Relaxed structures from a DFT study of one Ag atom on free-standing monolayer 1H-WS2 with two S vacancies, one in each face and as close as they can be

They can include metastable forms and reference structures, such as a clean host or a free molecule. Learned potentials proposed many of the starting structures, and made any amorphous part.

A slab (AgS52W27, net moment 1 μB), relaxed in r2SCAN+rVV10:
80
Lattice="14.2655 8.2362 0 -14.2655 8.2362 0 0 0 17" pbc="T T F"
S -1.556 2.71 6.588
S 1.519 2.662 6.606
S -4.745 2.764 6.587
S 4.728 2.753 6.591
S -9.534 5.522 6.591
S -6.349 5.518 6.584
S -3.169 5.502 6.584
S -0.005 5.491 6.592
S 3.155 5.479 6.587
S 6.346 5.511 6.586
S 9.55 5.537 6.595
S 4.76 8.25 6.584
S -11.225 8.258 6.607
S -7.965 8.264 6.587
S -4.763 8.267 6.584
S -1.588 8.259 6.583
S 1.585 8.25 6.584
S 7.959 8.263 6.585
S 11.211 8.284 6.609
S -6.341 11.011 6.585
S -3.152 11.031 6.585
S 0.001 11.014 6.586
S 3.161 11.012 6.583
S 6.339 11.003 6.583
S -1.508 13.834 6.607
S 1.548 13.804 6.587
W -6.34 3.684 8.145
W 6.331 3.679 8.146
W -7.942 6.432 8.147
W -4.757 6.43 8.143
W -1.589 6.423 8.147
W 1.58 6.415 8.148
W 4.749 6.414 8.144
W 7.943 6.433 8.147
W -6.358 9.177 8.144
W -3.169 9.188 8.143
W 0 9.174 8.144
W 3.17 9.173 8.143
W 6.353 9.169 8.143
W -4.744 11.933 8.146
W 1.578 11.932 8.149
W 4.748 11.92 8.146
W 1.41 0.845 8.179
W -1.446 0.948 8.171
W 3.141 3.645 8.154
W -3.162 3.672 8.151
W -0.017 3.654 8.164
W -11.133 6.43 8.163
W 11.152 6.461 8.159
W -9.561 9.169 8.154
W 9.548 9.181 8.151
W -1.562 11.947 8.15
W 0.071 14.775 8.17
S -1.575 2.735 9.737
S 1.537 2.692 9.725
S -4.754 2.77 9.708
S 4.739 2.76 9.709
S -9.521 5.514 9.713
S -6.346 5.518 9.705
S -3.174 5.51 9.709
S -0.005 5.508 9.714
S 3.16 5.489 9.708
S 6.344 5.512 9.704
S 9.538 5.53 9.706
S -11.19 8.257 9.722
S -7.954 8.263 9.708
S -4.762 8.267 9.701
S -1.589 8.261 9.705
S 1.586 8.254 9.705
S 4.759 8.251 9.701
S 7.95 8.262 9.707
S 11.184 8.285 9.714
S -6.34 11.009 9.704
S -3.156 11.024 9.707
S 0.001 11.005 9.707
S 3.164 11.004 9.708
S 6.34 11.001 9.705
S -1.52 13.81 9.714
S 1.559 13.775 9.735
Ag 14.233 8.24 10.417

A slab (AgS52W27, net moment 1 μB), relaxed in r2SCAN+rVV10:
80
Lattice="14.2655 8.2362 0 -14.2655 8.2362 0 0 0 17" pbc="T T F"
S -12.508 8.221 6.033
S -9.525 5.522 7.542
S -4.717 2.749 7.565
S -1.483 2.696 7.623
S -6.33 5.505 7.57
S -3.128 5.474 7.587
S 6.341 5.488 7.613
S -4.729 8.242 7.574
S -1.554 8.228 7.597
S 1.6 8.221 7.625
S 4.764 8.235 7.605
S 7.951 8.237 7.572
S 11.184 8.242 7.553
S -7.943 8.256 7.569
S -6.339 10.999 7.596
S -3.142 10.997 7.581
S 0.013 10.982 7.592
S 3.169 10.987 7.587
S 6.354 10.988 7.564
S -4.731 13.737 7.578
S -1.533 13.774 7.568
S 1.547 13.752 7.551
S 4.697 2.735 7.678
S 0.042 5.44 7.668
S 3.177 5.46 7.688
S 1.642 2.643 7.818
W -12.657 8.464 8.14
W -3.135 3.634 9.142
W -6.321 3.663 9.121
W -7.944 6.427 9.12
W -4.731 6.404 9.133
W 7.951 6.415 9.146
W 12.763 9.063 9.117
W -6.321 9.153 9.135
W -3.147 9.162 9.144
W 6.369 9.166 9.139
W 9.557 9.15 9.119
W -4.729 11.907 9.143
W -1.559 11.924 9.149
W 1.582 11.917 9.146
W 4.767 11.918 9.127
W 3.132 14.604 9.089
W -3.122 14.662 9.131
W -0.014 14.733 9.116
W 6.351 3.666 9.187
W -1.568 6.404 9.171
W 1.602 6.416 9.222
W 4.785 6.424 9.192
W -9.438 9.16 9.198
W 0.013 9.161 9.168
W 3.185 9.169 9.168
W 0.013 3.624 9.268
W 3.176 3.688 9.34
S -11.286 8.357 10.311
S -1.58 2.634 10.729
S -4.737 2.74 10.685
S -9.522 5.518 10.697
S -6.339 5.499 10.675
S -3.163 5.468 10.709
S 6.386 5.508 10.739
S -7.893 8.234 10.72
S -4.734 8.234 10.697
S -1.58 8.247 10.723
S 11.178 8.244 10.688
S 1.599 8.276 10.749
S 4.793 8.278 10.726
S 7.971 8.255 10.695
S -6.301 10.981 10.712
S -3.144 10.999 10.707
S 0.011 11.007 10.719
S 3.188 11.022 10.706
S 6.36 11.004 10.69
S -4.717 13.744 10.696
S -1.548 13.791 10.718
S 1.544 13.809 10.7
S -0.014 5.515 10.773
S 3.211 5.578 10.805
S -9.466 10.971 10.802
Ag 0.509 0.469 10.887
S 1.601 2.907 10.967

A slab (AgS52W27, net moment 1 μB), relaxed in r2SCAN+rVV10:
80
Lattice="14.2655 8.2362 0 -14.2655 8.2362 0 0 0 17" pbc="T T F"
S -1.545 2.636 6.61
S 1.555 2.642 6.607
S -4.743 2.741 6.588
S 4.751 2.743 6.586
S 0.003 5.449 6.596
S -9.526 5.51 6.592
S -6.336 5.495 6.584
S -3.152 5.463 6.587
S 3.16 5.465 6.586
S 6.343 5.497 6.584
S 9.531 5.509 6.593
S -11.156 8.245 6.586
S -7.932 8.243 6.583
S -4.741 8.24 6.585
S -1.576 8.236 6.587
S 1.583 8.237 6.587
S 4.748 8.241 6.585
S 7.94 8.244 6.585
S 11.165 8.242 6.589
S -6.328 10.989 6.585
S -3.144 11.015 6.589
S 0.003 11.015 6.592
S 3.15 11.017 6.588
S 6.336 10.99 6.585
S -1.522 13.841 6.607
S 1.524 13.843 6.608
W -6.337 3.663 8.146
W 6.345 3.663 8.145
W -7.926 6.415 8.147
W -4.74 6.4 8.145
W -1.576 6.391 8.148
W 1.583 6.392 8.148
W 4.747 6.402 8.145
W 7.932 6.415 8.148
W -9.52 9.154 8.149
W -6.335 9.155 8.144
W -3.156 9.167 8.145
W 0.003 9.164 8.148
W 3.163 9.168 8.145
W 6.342 9.155 8.145
W -4.742 11.911 8.149
W 4.748 11.912 8.148
W -3.153 3.628 8.152
W 0.005 3.599 8.16
W 3.162 3.63 8.151
W -11.111 6.442 8.162
W 11.116 6.438 8.165
W -12.736 9.039 8.168
W 12.746 9.029 8.172
W 9.528 9.153 8.152
W -1.563 11.944 8.156
W 1.568 11.946 8.155
W -0.004 14.844 8.181
S -4.752 2.746 9.709
S -1.559 2.659 9.715
S 1.57 2.662 9.715
S 4.76 2.747 9.708
S -9.512 5.503 9.713
S -6.334 5.496 9.706
S -3.157 5.47 9.709
S 0.004 5.461 9.707
S 3.164 5.472 9.708
S 6.34 5.496 9.706
S 9.517 5.501 9.715
S -11.126 8.249 9.734
S -7.925 8.244 9.709
S -4.742 8.239 9.703
S -1.578 8.236 9.706
S 1.585 8.237 9.706
S 4.749 8.241 9.703
S 7.931 8.244 9.71
S 11.134 8.247 9.737
S -6.331 10.986 9.706
S -3.15 11.006 9.71
S 0.003 11.003 9.711
S 3.156 11.008 9.709
S 6.337 10.988 9.706
S -1.539 13.81 9.726
S 1.543 13.814 9.723
Ag 0.013 0.049 10.417

A slab (S52W27), relaxed in r2SCAN+rVV10:
79
Lattice="14.2655 8.2362 0 -14.2655 8.2362 0 0 0 17" pbc="T T F"
S -1.542 2.637 6.944
S 1.54 2.637 6.944
S -4.744 2.738 6.94
S 4.742 2.738 6.94
S -9.54 5.508 6.943
S -6.347 5.493 6.941
S -3.161 5.462 6.94
S -0.001 5.457 6.943
S 3.159 5.462 6.94
S 6.345 5.492 6.94
S 9.539 5.507 6.942
S -7.956 8.242 6.94
S -4.756 8.236 6.942
S -1.585 8.23 6.941
S 1.583 8.23 6.94
S 4.754 8.236 6.941
S 7.954 8.242 6.939
S -11.213 8.252 6.944
S 11.211 8.252 6.943
S -6.337 10.985 6.941
S -3.152 11.004 6.939
S -0.001 10.996 6.939
S 3.149 11.005 6.939
S 6.335 10.986 6.94
S -1.514 13.82 6.943
S 1.513 13.82 6.943
W -1.42 0.819 8.501
W 1.418 0.819 8.502
W -3.15 3.621 8.501
W -0.001 3.602 8.501
W 3.148 3.621 8.501
W -6.338 3.659 8.5
W 6.337 3.659 8.5
W -11.147 6.435 8.501
W -7.943 6.412 8.5
W -4.75 6.396 8.5
W -1.583 6.388 8.5
W 1.581 6.388 8.5
W 4.748 6.396 8.499
W 7.941 6.412 8.499
W 11.145 6.435 8.501
W -9.556 9.153 8.501
W -6.353 9.151 8.5
W -3.165 9.161 8.5
W -0.001 9.155 8.5
W 3.164 9.161 8.499
W 6.35 9.151 8.499
W 9.554 9.153 8.5
W -4.742 11.908 8.5
W -1.563 11.935 8.5
W 1.56 11.934 8.5
W 4.74 11.908 8.5
W -0.001 14.834 8.501
S -1.542 2.637 10.059
S 1.54 2.637 10.059
S -4.744 2.738 10.06
S 4.742 2.739 10.061
S -9.54 5.507 10.058
S -6.347 5.492 10.059
S -3.161 5.462 10.061
S -0.001 5.458 10.058
S 3.159 5.463 10.061
S 6.345 5.493 10.059
S 9.538 5.507 10.057
S -7.956 8.241 10.061
S -4.756 8.236 10.058
S -1.585 8.23 10.059
S 1.583 8.231 10.059
S 4.754 8.236 10.057
S 7.953 8.242 10.06
S -11.212 8.252 10.059
S 11.21 8.252 10.058
S -6.337 10.985 10.059
S -3.152 11.004 10.061
S -0.001 10.996 10.06
S 3.15 11.004 10.06
S 6.335 10.985 10.059
S -1.514 13.819 10.058
S 1.513 13.819 10.058
